Relaxed crystal structures

Ca2BiIrO6 (R-3), relaxed in r2SCAN:
{"group": "R-3", "cell": {"a": 5.881, "c": 13.542}, "sites": [["Ca", "6c", 0, 0, 0.275], ["Bi", "3a", 0, 0, 0], ["Ir", "3b", 0, 0, 0.5], ["O", "18f", 0.0328, 0.2897, 0.584]]}

CaIrSiO5 (C2/c), relaxed in r2SCAN:
{"group": "C2/c", "cell": {"a": 6.586, "b": 8.859, "c": 6.989, "beta": 114.83}, "sites": [["Ca", "4e", 0, 0.1596, 0.25], ["Ir", "4b", 0.5, 0, 0.5], ["Si", "4e", 0, 0.1868, 0.75], ["O", "4e", 0.5, 0.0849, 0.75], ["O", "8f", 0.1807, 0.0705, 0.9189], ["O", "8f", 0.3886, 0.2123, 0.3767]]}

CaIrO4 (P21/c), relaxed in r2SCAN:
{"group": "P2_1/c", "cell": {"a": 5.913, "b": 4.91, "c": 5.46, "beta": 107.22}, "sites": [["Ca", "2d", 0.5, 0, 0.5], ["Ir", "2a", 0, 0, 0], ["O", "4e", 0.1179, 0.285, 0.814], ["O", "4e", 0.304, 0.8546, 0.0927]]}

CaIrO4 (Fdd2), relaxed in r2SCAN:
{"group": "Fdd2", "cell": {"a": 10.072, "b": 9.001, "c": 6.628}, "sites": [["Ca", "8a", 0, 0, 0.508], ["Ir", "8a", 0, 0, -0.0014], ["O", "16b", 0.0921, 0.1095, 0.2286], ["O", "16b", 0.0749, 0.1147, 0.804]]}

CaAlIrO5 (C2/c), relaxed in r2SCAN:
{"group": "C2/c", "cell": {"a": 6.639, "b": 8.985, "c": 7.139, "beta": 115.46}, "sites": [["Ca", "4e", 0, 0.1668, 0.25], ["Ir", "4b", 0.5, 0, 0.5], ["Al", "4e", 0, 0.1891, 0.75], ["O", "4e", 0.5, 0.0805, 0.75], ["O", "8f", 0.1944, 0.0594, 0.9175], ["O", "8f", 0.3951, 0.2062, 0.3946]]}

Ca2FeIrO6 (P21/c), relaxed in r2SCAN:
{"group": "P2_1/c", "cell": {"a": 7.731, "b": 5.321, "c": 5.424, "beta": 89.73}, "sites": [["Ca", "4e", 0.2673, 0.4903, 0.0486], ["Ir", "2a", 0, 0, 0], ["Fe", "2b", 0.5, 0, 0], ["O", "4e", 0.2473, 0.5852, 0.4749], ["O", "4e", 0.0516, 0.1881, 0.309], ["O", "4e", 0.463, 0.2144, 0.2839]]}

CaGeIrO5 (C2/c), relaxed in r2SCAN:
{"group": "C2/c", "cell": {"a": 6.689, "b": 9.036, "c": 7.066, "beta": 114.8}, "sites": [["Ca", "4e", 0, 0.1632, 0.25], ["Ir", "4b", 0.5, 0, 0.5], ["Ge", "4e", 0, 0.1877, 0.75], ["O", "4e", 0.5, 0.0823, 0.75], ["O", "8f", 0.1846, 0.062, 0.9306], ["O", "8f", 0.3851, 0.2092, 0.3895]]}

CaIrBO5 (C2/c), relaxed in r2SCAN:
{"group": "C2/c", "cell": {"a": 6.291, "b": 8.436, "c": 6.917, "beta": 114.73}, "sites": [["Ca", "4e", 0, 0.1521, 0.25], ["Ir", "4b", 0.5, 0, 0.5], ["B", "4e", 0, 0.193, 0.75], ["O", "4e", 0.5, 0.0864, 0.75], ["O", "8f", 0.1759, 0.0801, 0.9092], ["O", "8f", 0.3961, 0.2152, 0.3686]]}

CaBeIrO5 (C2/c), relaxed in r2SCAN:
{"group": "C2/c", "cell": {"a": 6.38, "b": 8.619, "c": 7.013, "beta": 114.05}, "sites": [["Ca", "4e", 0, 0.1535, 0.25], ["Ir", "4b", 0.5, 0, 0.5], ["Be", "4e", 0, 0.1903, 0.75], ["O", "4e", 0.5, 0.0821, 0.75], ["O", "8f", 0.1887, 0.0697, 0.9179], ["O", "8f", 0.3936, 0.2013, 0.3793]]}
